Relaxed structures from a DFT study of these cases:
- a 2-atom Au cluster on bare Si(100), with buckled dimers (p(2×2))
- a single Au adatom on bare Si(100), with buckled dimers (p(2×2))
- a 3-atom Au cluster on bare Si(100), with buckled dimers (p(2×2))
- a 4-atom Au cluster on bare Si(100), with buckled dimers (p(2×2))
- a 5-atom Au cluster on bare Si(100), with buckled dimers (p(2×2))
- a 6-atom Au cluster on bare Si(100), with buckled dimers (p(2×2))

They can include metastable forms and reference structures, such as a clean host or a free molecule. Learned potentials proposed many of the starting structures, and made any amorphous part.

A slab (Au4H16Si56), relaxed in PBEsol with the first 32 atoms held:
76
Lattice="10.8715 0 0 0 10.8715 0 0 0 27.7" pbc="T T F"
H 0.814 0.798 2.007
H 6.227 0.815 2
H 1.92 1.904 2.007
H 7.338 1.927 2
H 3.515 3.532 2.007
H 8.969 3.509 2
H 4.622 4.638 2.007
H 10.08 4.621 2
H 6.25 6.233 2.007
H 0.791 6.251 2
H 7.356 7.34 2.007
H 1.903 7.362 2
H 3.533 8.945 2
H 8.951 8.968 2.007
H 4.644 10.056 2
H 10.057 10.074 2.007
Si 0 0 2.928
Si 5.436 0 2.928
Si 2.718 2.718 2.928
Si 8.154 2.718 2.928
Si 0 5.436 2.928
Si 5.436 5.436 2.928
Si 2.718 8.154 2.928
Si 8.154 8.154 2.928
Si 4.077 1.359 4.287
Si 9.513 1.359 4.287
Si 1.359 4.077 4.287
Si 6.795 4.077 4.287
Si 4.077 6.795 4.287
Si 9.513 6.795 4.287
Si 1.359 9.513 4.287
Si 6.795 9.513 4.287
Si 8.145 0.021 5.645
Si 5.476 2.685 5.642
Si 10.82 2.743 5.625
Si 8.151 5.418 5.647
Si 2.703 5.478 5.627
Si 0.034 8.146 5.644
Si 5.408 8.171 5.647
Si 2.743 10.838 5.641
Si 1.325 1.344 6.872
Si 4.107 4.108 6.876
Si 9.541 9.54 6.94
Si 6.761 6.783 6.952
Si 6.796 1.327 7.093
Si 9.458 4.042 7.065
Si 1.408 6.845 7.068
Si 4.101 9.52 7.094
Si 2.731 2.71 8.079
Si 8.16 8.162 8.219
Si 0.046 0.007 8.301
Si 5.425 5.398 8.31
Si 10.86 5.452 8.312
Si 8.104 2.668 8.525
Si 2.78 8.2 8.534
Si 5.452 10.856 8.527
Si 1.41 4.027 9.455
Si 3.952 1.482 9.616
Si 9.476 6.834 9.582
Si 9.575 1.276 9.796
Si 6.691 4.092 9.815
Si 4.189 6.746 9.811
Si 6.892 9.388 9.846
Si 1.351 9.62 9.812
Si 8.977 10.041 10.683
Si 6.236 7.36 10.839
Si 0.409 2.474 10.917
Si 4.711 3.294 10.948
Si 2.965 5.04 10.905
Si 2.148 0.719 10.962
Si 8.004 5.646 10.982
Si 10.672 8.301 10.985
Au 9.803 4.35 11.926
Au 1.082 6.507 11.947
Au 3.53 1.914 12.569
Au 1.578 3.876 12.605

A slab (Au4H16Si56), relaxed in rev-vdW-DF2 with the first 32 atoms held:
76
Lattice="10.8715 0 0 0 10.8715 0 0 0 27.7" pbc="T T F"
H 0.814 0.798 2.007
H 6.227 0.815 2
H 1.92 1.904 2.007
H 7.338 1.927 2
H 3.515 3.532 2.007
H 8.969 3.509 2
H 4.622 4.638 2.007
H 10.08 4.621 2
H 6.25 6.233 2.007
H 0.791 6.251 2
H 7.356 7.34 2.007
H 1.903 7.362 2
H 3.533 8.945 2
H 8.951 8.968 2.007
H 4.644 10.056 2
H 10.057 10.074 2.007
Si 0 0 2.928
Si 5.436 0 2.928
Si 2.718 2.718 2.928
Si 8.154 2.718 2.928
Si 0 5.436 2.928
Si 5.436 5.436 2.928
Si 2.718 8.154 2.928
Si 8.154 8.154 2.928
Si 4.077 1.359 4.287
Si 9.513 1.359 4.287
Si 1.359 4.077 4.287
Si 6.795 4.077 4.287
Si 4.077 6.795 4.287
Si 9.513 6.795 4.287
Si 1.359 9.513 4.287
Si 6.795 9.513 4.287
Si 10.818 2.742 5.644
Si 2.704 5.472 5.639
Si 8.151 0.021 5.656
Si 5.478 2.685 5.654
Si 8.151 5.42 5.663
Si 0.032 8.142 5.659
Si 5.411 8.168 5.663
Si 2.739 10.841 5.656
Si 1.325 1.347 6.905
Si 4.112 4.108 6.899
Si 6.765 6.783 6.984
Si 9.54 9.538 6.966
Si 6.812 1.335 7.112
Si 9.455 4.046 7.099
Si 1.39 6.818 7.091
Si 4.095 9.516 7.114
Si 2.724 2.726 8.117
Si 0.048 0 8.345
Si 5.429 5.392 8.346
Si 8.166 8.167 8.26
Si 10.845 5.439 8.387
Si 2.773 8.164 8.544
Si 5.468 10.859 8.539
Si 8.097 2.684 8.584
Si 1.409 4.014 9.54
Si 3.98 1.49 9.627
Si 9.458 6.838 9.661
Si 4.17 6.722 9.838
Si 1.345 9.559 9.841
Si 9.562 1.271 9.867
Si 6.659 4.091 9.904
Si 6.859 9.376 9.88
Si 8.941 10.04 10.75
Si 0.536 2.3 10.911
Si 2.263 0.605 10.975
Si 2.921 5.066 11.012
Si 7.866 5.761 11.039
Si 4.664 3.273 11.06
Si 6.078 7.473 11.054
Si 10.662 8.295 11.093
Au 1.17 6.512 12.08
Au 9.579 4.716 12.263
Au 3.506 1.866 12.707
Au 1.223 3.711 12.713

A slab (Au4H16Si56), relaxed in PBEsol with the first 32 atoms held:
76
Lattice="10.8715 0 0 0 10.8715 0 0 0 27.7" pbc="T T F"
H 0.814 0.798 2.007
H 6.227 0.815 2
H 1.92 1.904 2.007
H 7.338 1.927 2
H 3.515 3.532 2.007
H 8.969 3.509 2
H 4.622 4.638 2.007
H 10.08 4.621 2
H 6.25 6.233 2.007
H 0.791 6.251 2
H 7.356 7.34 2.007
H 1.903 7.362 2
H 3.533 8.945 2
H 8.951 8.968 2.007
H 4.644 10.056 2
H 10.057 10.074 2.007
Si 0 0 2.928
Si 5.436 0 2.928
Si 2.718 2.718 2.928
Si 8.154 2.718 2.928
Si 0 5.436 2.928
Si 5.436 5.436 2.928
Si 2.718 8.154 2.928
Si 8.154 8.154 2.928
Si 4.077 1.359 4.287
Si 9.513 1.359 4.287
Si 1.359 4.077 4.287
Si 6.795 4.077 4.287
Si 4.077 6.795 4.287
Si 9.513 6.795 4.287
Si 1.359 9.513 4.287
Si 6.795 9.513 4.287
Si 8.144 0.009 5.638
Si 5.463 2.686 5.633
Si 10.846 2.76 5.643
Si 8.171 5.429 5.647
Si 2.689 5.453 5.64
Si 0.036 8.114 5.636
Si 5.401 8.184 5.642
Si 2.739 10.851 5.638
Si 1.354 1.358 6.904
Si 4.059 4.054 6.901
Si 6.773 6.806 6.926
Si 9.515 9.472 6.907
Si 6.808 1.354 7.056
Si 9.547 4.134 7.085
Si 1.365 6.788 7.091
Si 4.045 9.498 7.086
Si 5.411 5.41 8.216
Si 10.865 10.861 8.2
Si 2.704 2.706 8.258
Si 8.154 8.138 8.26
Si 8.178 2.75 8.397
Si 5.432 10.846 8.428
Si 2.694 8.134 8.52
Si 0.027 5.498 8.552
Si 9.597 1.328 9.603
Si 6.757 4.155 9.624
Si 4.127 1.46 9.711
Si 6.89 9.5 9.695
Si 1.463 4.021 9.793
Si 4.159 6.718 9.796
Si 9.441 6.935 9.819
Si 1.21 9.537 9.786
Si 2.09 0.677 10.516
Si 3.583 4.623 10.677
Si 6.075 7.588 10.786
Si 0.406 2.28 10.981
Si 7.7 5.848 10.986
Si 10.107 8.936 10.95
Si 8.384 10.76 11.011
Si 5.364 2.934 11.092
Au 7.146 1.623 12.17
Au 9.929 2.454 12.826
Au 7.925 4.452 12.799
Au 8.013 2.557 14.641

A slab (Au4H16Si56), relaxed in rev-vdW-DF2 with the first 32 atoms held:
76
Lattice="10.8715 0 0 0 10.8715 0 0 0 27.7" pbc="T T F"
H 0.814 0.798 2.007
H 6.227 0.815 2
H 1.92 1.904 2.007
H 7.338 1.927 2
H 3.515 3.532 2.007
H 8.969 3.509 2
H 4.622 4.638 2.007
H 10.08 4.621 2
H 6.25 6.233 2.007
H 0.791 6.251 2
H 7.356 7.34 2.007
H 1.903 7.362 2
H 3.533 8.945 2
H 8.951 8.968 2.007
H 4.644 10.056 2
H 10.057 10.074 2.007
Si 0 0 2.928
Si 5.436 0 2.928
Si 2.718 2.718 2.928
Si 8.154 2.718 2.928
Si 0 5.436 2.928
Si 5.436 5.436 2.928
Si 2.718 8.154 2.928
Si 8.154 8.154 2.928
Si 4.077 1.359 4.287
Si 9.513 1.359 4.287
Si 1.359 4.077 4.287
Si 6.795 4.077 4.287
Si 4.077 6.795 4.287
Si 9.513 6.795 4.287
Si 1.359 9.513 4.287
Si 6.795 9.513 4.287
Si 5.462 2.688 5.648
Si 0.033 8.117 5.649
Si 8.144 0.011 5.652
Si 10.847 2.757 5.657
Si 8.17 5.428 5.66
Si 2.69 5.453 5.654
Si 5.403 8.182 5.655
Si 2.737 10.853 5.651
Si 1.355 1.359 6.934
Si 4.066 4.062 6.93
Si 9.517 9.477 6.934
Si 6.778 6.808 6.951
Si 6.808 1.356 7.083
Si 9.539 4.125 7.109
Si 1.362 6.787 7.113
Si 4.047 9.499 7.106
Si 10.862 10.868 8.242
Si 2.707 2.713 8.289
Si 5.422 5.411 8.256
Si 8.157 8.142 8.291
Si 8.173 2.748 8.447
Si 2.694 8.134 8.55
Si 5.434 10.844 8.463
Si 0.017 5.493 8.58
Si 9.587 1.318 9.666
Si 6.75 4.153 9.693
Si 6.882 9.487 9.742
Si 4.116 1.451 9.753
Si 1.449 4.019 9.835
Si 4.16 6.723 9.837
Si 1.21 9.529 9.833
Si 9.434 6.927 9.862
Si 2.102 0.651 10.614
Si 3.542 4.65 10.764
Si 6.045 7.612 10.903
Si 0.405 2.274 11.041
Si 7.693 5.855 11.054
Si 10.135 8.89 11.051
Si 8.386 10.729 11.072
Si 5.334 2.932 11.158
Au 7.103 1.571 12.245
Au 7.999 4.544 12.929
Au 10.015 2.508 12.954
Au 8.035 2.574 14.742

A slab (Au5H16Si56, net moment 1 μB), relaxed in r2SCAN+rVV10 with the first 32 atoms held:
77
Lattice="10.8715 0 0 0 10.8715 0 0 0 27.7" pbc="T T F"
H 0.814 0.798 2.007
H 6.227 0.815 2
H 1.92 1.904 2.007
H 7.338 1.927 2
H 3.515 3.532 2.007
H 8.969 3.509 2
H 4.622 4.638 2.007
H 10.08 4.621 2
H 6.25 6.233 2.007
H 0.791 6.251 2
H 7.356 7.34 2.007
H 1.903 7.362 2
H 3.533 8.945 2
H 8.951 8.968 2.007
H 4.644 10.056 2
H 10.057 10.074 2.007
Si 0 0 2.928
Si 5.436 0 2.928
Si 2.718 2.718 2.928
Si 8.154 2.718 2.928
Si 0 5.436 2.928
Si 5.436 5.436 2.928
Si 2.718 8.154 2.928
Si 8.154 8.154 2.928
Si 4.077 1.359 4.287
Si 9.513 1.359 4.287
Si 1.359 4.077 4.287
Si 6.795 4.077 4.287
Si 4.077 6.795 4.287
Si 9.513 6.795 4.287
Si 1.359 9.513 4.287
Si 6.795 9.513 4.287
Si 8.132 0.016 5.644
Si 5.465 2.692 5.645
Si 10.822 2.757 5.648
Si 2.711 5.456 5.649
Si 0.038 8.123 5.632
Si 8.172 5.404 5.652
Si 5.42 8.172 5.663
Si 2.735 10.861 5.652
Si 1.338 1.385 6.904
Si 4.098 4.076 6.926
Si 6.801 6.77 6.94
Si 9.53 9.503 6.894
Si 6.804 1.363 7.08
Si 9.476 4.069 7.127
Si 1.362 6.789 7.074
Si 4.086 9.531 7.093
Si 10.827 0.044 8.203
Si 2.665 2.773 8.212
Si 8.175 8.144 8.223
Si 5.437 5.44 8.303
Si 5.473 0.02 8.492
Si 10.862 5.436 8.486
Si 2.714 8.162 8.459
Si 8.114 2.693 8.562
Si 4.019 1.52 9.638
Si 1.232 9.579 9.624
Si 1.448 4.074 9.74
Si 4.11 6.731 9.732
Si 6.945 9.453 9.704
Si 9.554 1.238 9.779
Si 9.53 6.92 9.769
Si 6.619 4.053 9.885
Si 7.494 6.103 10.574
Si 2.195 0.552 10.779
Si 0.515 2.225 10.857
Si 5.835 7.787 10.956
Si 2.98 5.211 11.137
Si 10.595 8.575 11.141
Si 8.682 10.326 11.092
Si 4.721 3.28 11.156
Au 1.467 6.994 11.997
Au 4.394 1.09 12.193
Au 2.456 9.608 12.266
Au 7.065 0.462 12.446
Au 5.1 9.277 12.585

A slab (Au5H16Si56, net moment 1 μB), relaxed in r2SCAN+rVV10 with the first 32 atoms held:
77
Lattice="10.8715 0 0 0 10.8715 0 0 0 27.7" pbc="T T F"
H 0.814 0.798 2.007
H 6.227 0.815 2
H 1.92 1.904 2.007
H 7.338 1.927 2
H 3.515 3.532 2.007
H 8.969 3.509 2
H 4.622 4.638 2.007
H 10.08 4.621 2
H 6.25 6.233 2.007
H 0.791 6.251 2
H 7.356 7.34 2.007
H 1.903 7.362 2
H 3.533 8.945 2
H 8.951 8.968 2.007
H 4.644 10.056 2
H 10.057 10.074 2.007
Si 0 0 2.928
Si 5.436 0 2.928
Si 2.718 2.718 2.928
Si 8.154 2.718 2.928
Si 0 5.436 2.928
Si 5.436 5.436 2.928
Si 2.718 8.154 2.928
Si 8.154 8.154 2.928
Si 4.077 1.359 4.287
Si 9.513 1.359 4.287
Si 1.359 4.077 4.287
Si 6.795 4.077 4.287
Si 4.077 6.795 4.287
Si 9.513 6.795 4.287
Si 1.359 9.513 4.287
Si 6.795 9.513 4.287
Si 8.132 0.011 5.633
Si 5.468 2.687 5.64
Si 10.847 2.756 5.648
Si 2.708 5.449 5.647
Si 8.198 5.401 5.641
Si 0.035 8.114 5.636
Si 5.399 8.188 5.639
Si 2.71 0.003 5.66
Si 4.08 4.051 6.925
Si 6.813 6.799 6.872
Si 9.537 9.513 6.894
Si 1.333 1.401 6.962
Si 6.809 1.352 7.071
Si 9.539 4.09 7.12
Si 1.353 6.766 7.083
Si 4.038 9.512 7.078
Si 10.812 0.037 8.247
Si 5.473 5.446 8.186
Si 8.176 8.133 8.188
Si 2.7 2.754 8.299
Si 5.407 0.017 8.434
Si 8.193 2.693 8.484
Si 2.647 8.157 8.474
Si 0.047 5.423 8.569
Si 4.084 6.648 9.616
Si 6.872 9.45 9.582
Si 4.011 1.444 9.717
Si 6.687 4.047 9.696
Si 1.17 9.584 9.701
Si 9.538 1.259 9.827
Si 9.511 6.942 9.776
Si 1.476 4 9.908
Si 7.507 6.049 10.489
Si 5.831 7.684 10.824
Si 2.289 0.371 10.929
Si 0.573 2.088 10.963
Si 5.095 3.028 11.105
Si 3.351 4.903 11.093
Si 10.296 8.751 11.116
Si 8.368 10.47 11.108
Au 6.642 1.365 11.978
Au 3.701 7.037 12.196
Au 6.107 9.596 12.221
Au 1.117 7.862 12.443
Au 3.397 9.78 12.429

A slab (Au5H16Si56, net moment 1 μB), relaxed in r2SCAN+rVV10 with the first 32 atoms held:
77
Lattice="10.8715 0 0 0 10.8715 0 0 0 27.7" pbc="T T F"
H 0.814 0.798 2.007
H 6.227 0.815 2
H 1.92 1.904 2.007
H 7.338 1.927 2
H 3.515 3.532 2.007
H 8.969 3.509 2
H 4.622 4.638 2.007
H 10.08 4.621 2
H 6.25 6.233 2.007
H 0.791 6.251 2
H 7.356 7.34 2.007
H 1.903 7.362 2
H 3.533 8.945 2
H 8.951 8.968 2.007
H 4.644 10.056 2
H 10.057 10.074 2.007
Si 0 0 2.928
Si 5.436 0 2.928
Si 2.718 2.718 2.928
Si 8.154 2.718 2.928
Si 0 5.436 2.928
Si 5.436 5.436 2.928
Si 2.718 8.154 2.928
Si 8.154 8.154 2.928
Si 4.077 1.359 4.287
Si 9.513 1.359 4.287
Si 1.359 4.077 4.287
Si 6.795 4.077 4.287
Si 4.077 6.795 4.287
Si 9.513 6.795 4.287
Si 1.359 9.513 4.287
Si 6.795 9.513 4.287
Si 8.132 0.018 5.642
Si 5.468 2.691 5.641
Si 10.824 2.756 5.644
Si 8.173 5.404 5.647
Si 2.706 5.458 5.642
Si 0.034 8.125 5.632
Si 2.738 10.854 5.643
Si 5.426 8.169 5.655
Si 1.333 1.37 6.893
Si 4.097 4.08 6.916
Si 6.806 6.769 6.94
Si 9.519 9.498 6.9
Si 6.81 1.369 7.084
Si 9.477 4.069 7.119
Si 1.359 6.789 7.071
Si 4.096 9.53 7.079
Si 10.822 0.041 8.206
Si 2.671 2.755 8.183
Si 8.178 8.133 8.238
Si 5.436 5.437 8.287
Si 2.725 8.162 8.438
Si 5.479 0.016 8.48
Si 10.856 5.434 8.479
Si 8.124 2.703 8.565
Si 4.039 1.538 9.618
Si 1.253 9.589 9.601
Si 1.448 4.048 9.707
Si 4.115 6.73 9.716
Si 6.948 9.449 9.706
Si 9.56 1.231 9.798
Si 9.543 6.914 9.8
Si 6.645 4.095 9.881
Si 7.486 6.147 10.602
Si 2.234 0.567 10.785
Si 0.531 2.22 10.855
Si 5.803 7.82 10.962
Si 4.741 3.311 11.118
Si 2.987 5.177 11.09
Si 10.618 8.587 11.146
Si 8.684 10.313 11.104
Au 1.444 6.846 11.981
Au 2.147 9.472 12.134
Au 4.43 1.144 12.158
Au 7.028 0.328 12.485
Au 4.814 9.318 12.49

A slab (Au5H16Si56, net moment 1 μB), relaxed in r2SCAN+rVV10 with the first 32 atoms held:
77
Lattice="10.8715 0 0 0 10.8715 0 0 0 27.7" pbc="T T F"
H 0.814 0.798 2.007
H 6.227 0.815 2
H 1.92 1.904 2.007
H 7.338 1.927 2
H 3.515 3.532 2.007
H 8.969 3.509 2
H 4.622 4.638 2.007
H 10.08 4.621 2
H 6.25 6.233 2.007
H 0.791 6.251 2
H 7.356 7.34 2.007
H 1.903 7.362 2
H 3.533 8.945 2
H 8.951 8.968 2.007
H 4.644 10.056 2
H 10.057 10.074 2.007
Si 0 0 2.928
Si 5.436 0 2.928
Si 2.718 2.718 2.928
Si 8.154 2.718 2.928
Si 0 5.436 2.928
Si 5.436 5.436 2.928
Si 2.718 8.154 2.928
Si 8.154 8.154 2.928
Si 4.077 1.359 4.287
Si 9.513 1.359 4.287
Si 1.359 4.077 4.287
Si 6.795 4.077 4.287
Si 4.077 6.795 4.287
Si 9.513 6.795 4.287
Si 1.359 9.513 4.287
Si 6.795 9.513 4.287
Si 8.137 0.014 5.646
Si 5.466 2.686 5.643
Si 10.848 2.747 5.645
Si 8.165 5.421 5.649
Si 2.694 5.458 5.64
Si 0.026 8.125 5.641
Si 5.403 8.187 5.639
Si 2.741 10.858 5.644
Si 1.357 1.363 6.924
Si 4.073 4.071 6.905
Si 6.782 6.818 6.922
Si 9.519 9.497 6.92
Si 6.801 1.348 7.087
Si 9.51 4.083 7.08
Si 1.365 6.793 7.085
Si 4.073 9.519 7.084
Si 5.441 5.412 8.221
Si 0.01 10.858 8.228
Si 2.744 2.708 8.251
Si 8.156 8.151 8.253
Si 8.172 2.704 8.47
Si 10.865 5.455 8.48
Si 2.703 8.172 8.489
Si 5.44 10.852 8.49
Si 9.607 1.269 9.689
Si 4.019 1.407 9.742
Si 1.373 3.983 9.734
Si 6.744 4.144 9.682
Si 4.171 6.783 9.744
Si 9.437 6.865 9.746
Si 6.885 9.449 9.748
Si 1.28 9.587 9.765
Si 3.382 4.775 10.562
Si 2.192 0.537 10.921
Si 6.04 7.586 10.894
Si 10.315 8.697 10.919
Si 0.469 2.213 11.008
Si 5.051 3.12 10.98
Si 7.712 5.86 10.992
Si 8.631 10.422 10.997
Au 8.14 0.724 12.913
Au 6.168 2.748 12.945
Au 10.156 2.719 12.909
Au 8.191 4.728 12.932
Au 8.167 2.72 14.804

A slab (Au5H16Si56, net moment 1 μB), relaxed in PBEsol with the first 32 atoms held:
77
Lattice="10.8715 0 0 0 10.8715 0 0 0 27.7" pbc="T T F"
H 0.814 0.798 2.007
H 6.227 0.815 2
H 1.92 1.904 2.007
H 7.338 1.927 2
H 3.515 3.532 2.007
H 8.969 3.509 2
H 4.622 4.638 2.007
H 10.08 4.621 2
H 6.25 6.233 2.007
H 0.791 6.251 2
H 7.356 7.34 2.007
H 1.903 7.362 2
H 3.533 8.945 2
H 8.951 8.968 2.007
H 4.644 10.056 2
H 10.057 10.074 2.007
Si 0 0 2.928
Si 5.436 0 2.928
Si 2.718 2.718 2.928
Si 8.154 2.718 2.928
Si 0 5.436 2.928
Si 5.436 5.436 2.928
Si 2.718 8.154 2.928
Si 8.154 8.154 2.928
Si 4.077 1.359 4.287
Si 9.513 1.359 4.287
Si 1.359 4.077 4.287
Si 6.795 4.077 4.287
Si 4.077 6.795 4.287
Si 9.513 6.795 4.287
Si 1.359 9.513 4.287
Si 6.795 9.513 4.287
Si 8.133 0.022 5.632
Si 5.464 2.691 5.635
Si 10.825 2.755 5.644
Si 8.175 5.402 5.645
Si 2.701 5.458 5.633
Si 0.032 8.132 5.626
Si 2.744 10.849 5.644
Si 5.434 8.163 5.654
Si 1.332 1.361 6.892
Si 4.095 4.086 6.905
Si 6.813 6.766 6.947
Si 9.509 9.499 6.893
Si 6.813 1.371 7.065
Si 9.476 4.064 7.115
Si 1.359 6.795 7.051
Si 4.11 9.527 7.076
Si 10.826 0.036 8.208
Si 2.676 2.739 8.179
Si 8.191 8.13 8.244
Si 5.443 5.42 8.281
Si 2.738 8.142 8.417
Si 5.512 0.007 8.468
Si 10.841 5.46 8.452
Si 8.103 2.711 8.552
Si 4.102 1.556 9.587
Si 1.269 9.565 9.573
Si 1.475 4.13 9.674
Si 4.129 6.724 9.703
Si 6.974 9.456 9.718
Si 9.486 1.197 9.792
Si 9.548 6.924 9.797
Si 6.636 4.101 9.875
Si 0.636 2.118 10.431
Si 7.467 6.175 10.556
Si 2.315 0.53 10.728
Si 5.803 7.825 10.95
Si 4.746 3.312 11.114
Si 3.032 5.17 11.103
Si 10.658 8.573 11.135
Si 8.723 10.259 11.144
Au 1.474 6.832 11.945
Au 4.439 1.13 12.126
Au 2.107 9.457 12.091
Au 6.982 0.226 12.447
Au 4.775 9.331 12.461

A slab (Au5H16Si56, net moment 1 μB), relaxed in rev-vdW-DF2 with the first 32 atoms held:
77
Lattice="10.8715 0 0 0 10.8715 0 0 0 27.7" pbc="T T F"
H 0.814 0.798 2.007
H 6.227 0.815 2
H 1.92 1.904 2.007
H 7.338 1.927 2
H 3.515 3.532 2.007
H 8.969 3.509 2
H 4.622 4.638 2.007
H 10.08 4.621 2
H 6.25 6.233 2.007
H 0.791 6.251 2
H 7.356 7.34 2.007
H 1.903 7.362 2
H 3.533 8.945 2
H 8.951 8.968 2.007
H 4.644 10.056 2
H 10.057 10.074 2.007
Si 0 0 2.928
Si 5.436 0 2.928
Si 2.718 2.718 2.928
Si 8.154 2.718 2.928
Si 0 5.436 2.928
Si 5.436 5.436 2.928
Si 2.718 8.154 2.928
Si 8.154 8.154 2.928
Si 4.077 1.359 4.287
Si 9.513 1.359 4.287
Si 1.359 4.077 4.287
Si 6.795 4.077 4.287
Si 4.077 6.795 4.287
Si 9.513 6.795 4.287
Si 1.359 9.513 4.287
Si 6.795 9.513 4.287
Si 8.13 0.02 5.65
Si 0.033 8.126 5.641
Si 5.466 2.692 5.65
Si 10.822 2.757 5.654
Si 8.171 5.406 5.658
Si 2.705 5.458 5.652
Si 5.426 8.169 5.668
Si 2.736 10.856 5.656
Si 1.33 1.371 6.917
Si 4.096 4.079 6.937
Si 9.517 9.5 6.916
Si 6.805 6.769 6.968
Si 6.808 1.369 7.1
Si 9.474 4.071 7.136
Si 1.358 6.79 7.088
Si 4.095 9.531 7.099
Si 10.819 0.041 8.235
Si 2.669 2.753 8.217
Si 5.436 5.431 8.323
Si 8.181 8.136 8.269
Si 5.478 0.019 8.509
Si 10.854 5.438 8.502
Si 2.723 8.161 8.466
Si 8.12 2.704 8.588
Si 1.249 9.584 9.64
Si 4.043 1.538 9.663
Si 1.444 4.059 9.743
Si 6.948 9.458 9.744
Si 9.553 1.238 9.832
Si 4.108 6.728 9.755
Si 9.549 6.919 9.837
Si 6.64 4.082 9.925
Si 7.494 6.138 10.653
Si 2.228 0.563 10.816
Si 0.528 2.225 10.892
Si 5.804 7.819 10.997
Si 2.981 5.181 11.146
Si 8.688 10.317 11.149
Si 4.733 3.302 11.182
Si 10.627 8.59 11.202
Au 1.444 6.861 12.062
Au 4.431 1.144 12.277
Au 2.168 9.521 12.267
Au 7.065 0.338 12.584
Au 4.862 9.288 12.597

A slab (Au5H16Si56, net moment 1 μB), relaxed in PBEsol with the first 32 atoms held:
77
Lattice="10.8715 0 0 0 10.8715 0 0 0 27.7" pbc="T T F"
H 0.814 0.798 2.007
H 6.227 0.815 2
H 1.92 1.904 2.007
H 7.338 1.927 2
H 3.515 3.532 2.007
H 8.969 3.509 2
H 4.622 4.638 2.007
H 10.08 4.621 2
H 6.25 6.233 2.007
H 0.791 6.251 2
H 7.356 7.34 2.007
H 1.903 7.362 2
H 3.533 8.945 2
H 8.951 8.968 2.007
H 4.644 10.056 2
H 10.057 10.074 2.007
Si 0 0 2.928
Si 5.436 0 2.928
Si 2.718 2.718 2.928
Si 8.154 2.718 2.928
Si 0 5.436 2.928
Si 5.436 5.436 2.928
Si 2.718 8.154 2.928
Si 8.154 8.154 2.928
Si 4.077 1.359 4.287
Si 9.513 1.359 4.287
Si 1.359 4.077 4.287
Si 6.795 4.077 4.287
Si 4.077 6.795 4.287
Si 9.513 6.795 4.287
Si 1.359 9.513 4.287
Si 6.795 9.513 4.287
Si 8.139 0.013 5.643
Si 5.466 2.685 5.64
Si 10.849 2.745 5.643
Si 8.166 5.421 5.644
Si 2.692 5.461 5.634
Si 0.027 8.125 5.639
Si 5.401 8.188 5.634
Si 2.741 10.857 5.639
Si 1.36 1.359 6.921
Si 4.07 4.072 6.897
Si 6.779 6.816 6.914
Si 9.521 9.499 6.921
Si 6.802 1.348 7.078
Si 9.51 4.084 7.071
Si 1.367 6.794 7.077
Si 4.07 9.518 7.075
Si 2.742 2.711 8.244
Si 5.441 5.41 8.215
Si 8.155 8.147 8.245
Si 0.011 10.86 8.235
Si 8.173 2.705 8.457
Si 10.868 5.455 8.464
Si 2.704 8.171 8.478
Si 5.438 10.851 8.472
Si 9.603 1.28 9.682
Si 4.024 1.408 9.721
Si 1.366 3.982 9.717
Si 6.744 4.137 9.669
Si 4.173 6.787 9.73
Si 9.44 6.861 9.729
Si 6.885 9.456 9.729
Si 1.288 9.578 9.766
Si 3.396 4.759 10.514
Si 6.063 7.571 10.846
Si 2.185 0.551 10.879
Si 10.299 8.707 10.881
Si 0.469 2.217 10.993
Si 5.056 3.113 10.967
Si 7.721 5.848 10.977
Si 8.627 10.428 10.978
Au 8.145 0.744 12.885
Au 6.187 2.744 12.925
Au 10.139 2.719 12.884
Au 8.186 4.706 12.911
Au 8.173 2.715 14.773

A slab (Au5H16Si56, net moment 1 μB), relaxed in rev-vdW-DF2 with the first 32 atoms held:
77
Lattice="10.8715 0 0 0 10.8715 0 0 0 27.7" pbc="T T F"
H 0.814 0.798 2.007
H 6.227 0.815 2
H 1.92 1.904 2.007
H 7.338 1.927 2
H 3.515 3.532 2.007
H 8.969 3.509 2
H 4.622 4.638 2.007
H 10.08 4.621 2
H 6.25 6.233 2.007
H 0.791 6.251 2
H 7.356 7.34 2.007
H 1.903 7.362 2
H 3.533 8.945 2
H 8.951 8.968 2.007
H 4.644 10.056 2
H 10.057 10.074 2.007
Si 0 0 2.928
Si 5.436 0 2.928
Si 2.718 2.718 2.928
Si 8.154 2.718 2.928
Si 0 5.436 2.928
Si 5.436 5.436 2.928
Si 2.718 8.154 2.928
Si 8.154 8.154 2.928
Si 4.077 1.359 4.287
Si 9.513 1.359 4.287
Si 1.359 4.077 4.287
Si 6.795 4.077 4.287
Si 4.077 6.795 4.287
Si 9.513 6.795 4.287
Si 1.359 9.513 4.287
Si 6.795 9.513 4.287
Si 2.694 5.459 5.648
Si 5.403 8.186 5.648
Si 8.139 0.014 5.657
Si 5.464 2.688 5.654
Si 10.849 2.744 5.656
Si 8.166 5.421 5.658
Si 0.026 8.126 5.652
Si 2.741 10.857 5.653
Si 1.359 1.358 6.947
Si 4.07 4.073 6.927
Si 6.782 6.817 6.94
Si 9.521 9.499 6.946
Si 6.802 1.35 7.102
Si 9.509 4.081 7.095
Si 1.365 6.793 7.1
Si 4.073 9.519 7.099
Si 2.741 2.709 8.28
Si 5.444 5.411 8.251
Si 8.156 8.149 8.282
Si 0.008 10.862 8.269
Si 8.173 2.705 8.497
Si 10.865 5.453 8.502
Si 2.703 8.172 8.511
Si 5.439 10.854 8.511
Si 9.602 1.277 9.734
Si 6.745 4.141 9.721
Si 4.018 1.403 9.774
Si 1.366 3.982 9.769
Si 4.172 6.788 9.778
Si 9.442 6.864 9.78
Si 6.882 9.455 9.78
Si 1.288 9.581 9.811
Si 3.375 4.78 10.617
Si 6.038 7.595 10.945
Si 2.205 0.527 10.983
Si 5.053 3.116 11.022
Si 7.716 5.857 11.035
Si 10.322 8.688 10.973
Si 8.63 10.423 11.038
Si 0.47 2.212 11.054
Au 8.134 0.706 12.984
Au 6.144 2.743 13.02
Au 10.174 2.722 12.983
Au 8.189 4.745 13.006
Au 8.164 2.718 14.9
